Relaxed crystal structures

FeTiTe (F-43m), relaxed in r2SCAN:
{"group": "F-43m", "cell": {"a": 5.841}, "sites": [["Fe", "4a", 0, 0, 0], ["Ti", "4c", 0.25, 0.25, 0.25], ["Te", "4d", 0.75, 0.75, 0.75]]}

FeTiTe (F-43m), relaxed in PBEsol:
{"group": "F-43m", "cell": {"a": 5.807}, "sites": [["Fe", "4a", 0, 0, 0], ["Ti", "4c", 0.25, 0.25, 0.25], ["Te", "4d", 0.75, 0.75, 0.75]]}
